Relaxed structures: P3121 GeO2(10-11) on Fm-3m CaO(100)

1 cell of GeO2(10-11) on 3 of CaO(100), with [1-210] along [001]; the film is strained by +1.5% and −2.7% in the plane and +0.6% along its normal. The learned potential PET-MAD placed the film on the substrate, for up to three pairs of terminations. DFT then relaxed up to 6 Å on each side of the interface, with the rest of the substrate held and the rest of the film rigid, and the same atoms of each slab alone.

The interface (24 Ca, 18 Ge and 60 O atoms), relaxed in r2SCAN+rVV10:
102
Lattice="3.3892 3.3892 0 -6.7783 3.3892 0 0 0 51.2" pbc="T T F"
Ca -1.694 1.692 6.639
Ca -5.083 5.081 6.639
Ca -1.694 5.081 6.639
O -3.39 3.386 6.67
O -0.001 3.386 6.67
O -3.39 6.775 6.67
O -1.695 1.694 9.015
O 1.694 1.694 9.015
Ca -3.389 3.388 9.005
Ca 0.001 3.388 9.005
O -1.695 5.084 9.015
Ca -3.389 6.777 9.005
O 0 0 11.397
Ca -1.695 1.695 11.397
Ca 1.695 1.695 11.397
O -3.389 3.389 11.397
O 0 3.389 11.397
Ca -1.695 5.084 11.397
Ca 0 0 13.793
O -1.695 1.695 13.793
O 1.695 1.695 13.793
Ca -3.389 3.389 13.793
Ca 0 3.389 13.793
O -1.695 5.084 13.793
O 0 0 16.19
Ca -1.695 1.695 16.19
Ca 1.695 1.695 16.19
O -3.389 3.389 16.19
O 0 3.389 16.19
Ca -1.695 5.084 16.19
Ca 0 0 18.586
O -1.695 1.695 18.586
O 1.695 1.695 18.586
Ca -3.389 3.389 18.586
Ca 0 3.389 18.586
O -1.695 5.084 18.586
Ca -1.677 1.713 20.926
O -0.038 0.044 20.991
O -3.378 3.324 20.974
O 0.024 3.411 21.033
Ca -5.081 5.085 21.002
Ca -1.709 5.068 20.953
O -1.811 4.974 23.13
O 1.664 1.738 23.244
Ca -3.285 6.649 23.448
Ca -3.524 3.44 23.504
Ca 0.049 3.501 23.485
O -1.48 1.763 23.893
O -0.386 5.211 25.279
O -3.435 4.799 25.594
Ge -1.373 1.544 25.662
O 0.371 0.928 25.852
O 1.279 3.389 25.997
Ge -1.717 4.669 26.201
Ge -4.969 5.168 26.437
O -1.556 2.954 26.661
O -1.755 5.614 27.664
O -4.66 5.07 28.156
O -0.523 1.489 28.996
Ge -1.504 5.055 29.289
Ge 1.129 1.267 29.538
O 0.129 4.452 29.51
O -2.478 3.66 29.652
Ge -1.88 2.039 29.938
O -5.414 3.047 30.209
O 1.604 2.288 30.877
O -1.389 1.898 31.604
O -0.661 5.112 32.402
Ge 1.756 1.824 32.558
Ge -2.407 1.447 32.949
O -3.4 4.651 32.898
O -6.004 3.851 33.029
Ge -2.03 5.624 33.355
O 1.207 3.188 33.493
O -1.937 2.439 34.302
O -1.54 5.439 35.028
O -4.202 5.264 35.827
Ge -1.785 1.975 35.983
O -0.162 1.414 36.322
Ge -2.559 4.988 36.373
O 0.623 4.003 36.453
Ge 1.207 2.386 36.78
O -2.334 3.34 36.918
O -2.088 5.98 37.726
O 1.697 2.202 38.453
O -0.965 2.027 39.251
Ge -1.856 5.514 39.377
O -0.222 5.023 39.624
Ge 0.668 1.885 39.81
O -2.85 4.214 39.944
Ge -2.288 2.565 40.283
O -5.778 3.545 40.438
O 1.105 3.003 41.038
O -1.683 2.372 41.881
O -4.281 2.216 42.352
Ge -5.742 3.074 42.402
O -3.722 5.471 42.665
Ge 1.4 2.68 42.754
O 0.627 1.168 43.178
Ge -2.737 2.265 43.358
O 0.905 3.938 43.783
O -2.623 3.427 44.519

The strained slab of P3121 GeO2(10-11) alone (18 Ge and 36 O atoms), relaxed in r2SCAN+rVV10:
54
Lattice="3.3892 3.3892 0 -6.7783 3.3892 0 0 0 33.6" pbc="T T F"
O -1.595 3.027 7.059
O -3.848 4.594 7.616
O 1.117 3.493 7.879
Ge -1.423 1.602 8.129
O 0.198 0.977 8.273
Ge -2.396 3.981 8.35
Ge 1.632 1.944 8.509
O -1.666 5.229 9.347
O -2.315 2.517 9.379
O -4.648 5.297 10.187
O -0.508 1.594 11.055
Ge -1.457 5.027 11.101
Ge 1.149 1.359 11.538
O 0.142 4.482 11.561
O -2.465 3.772 11.774
O -5.364 3.074 11.923
Ge -1.898 2.123 11.975
O 1.608 2.304 12.916
O -1.385 1.915 13.643
O -0.657 5.129 14.441
Ge 1.76 1.84 14.597
O -3.396 4.668 14.936
Ge -2.403 1.464 14.987
O -6 3.868 15.067
Ge -2.026 5.641 15.394
O 1.211 3.205 15.532
O -1.933 2.456 16.34
O -1.536 5.456 17.067
O -4.198 5.281 17.866
Ge -1.781 1.992 18.021
O -0.158 1.43 18.361
Ge -2.555 5.005 18.412
O 0.626 4.02 18.492
Ge 1.211 2.403 18.818
O -2.33 3.356 18.956
O -2.084 5.997 19.765
O 1.701 2.218 20.492
O -0.961 2.043 21.29
Ge -1.852 5.531 21.415
O -0.218 5.04 21.662
Ge 0.672 1.901 21.849
O -2.846 4.231 21.982
Ge -2.284 2.582 22.321
O -5.774 3.562 22.477
O 1.109 3.019 23.076
O -1.679 2.389 23.92
O -4.277 2.233 24.39
Ge -5.738 3.091 24.44
O -3.718 5.488 24.703
Ge 1.404 2.696 24.793
O 0.631 1.184 25.217
Ge -2.733 2.282 25.396
O 0.909 3.955 25.822
O -2.619 3.444 26.558
